Relaxed surfaces of IrTe2 (P-3m1)

Miller indices refer to the conventional cell with roughly a = 4.0 Å, c = 5.5 Å. A slab's termination, or an adsorbate's site, needn't be the most stable one. Unless it was free, the lattice is the bulk crystal's, which may come from another functional.

A (0001) slab (2 Ir and 4 Te atoms), relaxed in RPBE:
6
Lattice="3.9452 0 0 -1.9726 3.4166 0 0 0 22.5274" pbc="T T F"
Te 1.973 1.139 6.971
Ir 0 0 8.41
Te 0 2.278 9.809
Te 1.973 1.139 12.718
Ir 0 0 14.117
Te 0 2.278 15.557

A (0001) slab with OH added as an adsorbate (1 H, 6 Ir, 1 O and 12 Te atoms), relaxed in RPBE with the first 9 atoms held:
20
Lattice="0 6.8332 0 -5.9177 3.4166 0 0 0 22.5274" pbc="T T F"
Te -1.973 1.139 5.721
Te -3.945 4.555 5.721
Te 0 4.555 5.721
Ir 0 0 7.16
Ir -1.973 3.417 7.16
Ir -3.945 6.833 7.16
Te -3.945 2.278 8.559
Te 0 2.278 8.559
Te -1.973 5.694 8.559
Te -3.941 4.548 11.56
Te 0 4.549 11.574
Te -1.976 7.965 11.56
Ir -2.033 3.438 13.016
Ir 0 6.773 13.009
Ir -3.885 6.855 13.016
Te 0 2.264 14.157
Te -1.964 5.687 14.466
Te -3.953 9.104 14.466
O 0 2.07 16.194
H 0 2.963 16.583

A (0001) slab with OH added as an adsorbate (1 H, 6 Ir, 1 O and 12 Te atoms), relaxed in RPBE with the first 9 atoms held:
20
Lattice="0 6.8332 0 -5.9177 3.4166 0 0 0 22.5274" pbc="T T F"
Te -1.973 1.139 5.721
Te -3.945 4.555 5.721
Te 0 4.555 5.721
Ir 0 0 7.16
Ir -1.973 3.417 7.16
Ir -3.945 6.833 7.16
Te -3.945 2.278 8.559
Te 0 2.278 8.559
Te -1.973 5.694 8.559
Te -3.964 4.538 11.468
Te -0.222 4.517 11.978
Te -2.111 7.794 11.981
Ir -5.688 3.543 13.093
Ir -2.364 3.31 13.291
Ir -4.227 6.539 13.284
Te -0.353 2.173 14.707
Te -4.21 8.844 14.707
Te -2.397 5.445 14.864
O -3.606 4.72 16.397
H -3.254 5.107 17.218
